Relaxed crystal structures

CrMnGaC (P63mc), relaxed in r2SCAN:
{"group": "P6_3mc", "cell": {"a": 2.943, "c": 12.313}, "sites": [["Cr", "2b", "1/3", "2/3", 0.084], ["Mn", "2b", "1/3", "2/3", 0.4152], ["Ga", "2b", "1/3", "2/3", 0.7479], ["C", "2a", 0, 0, 0.0055]]}
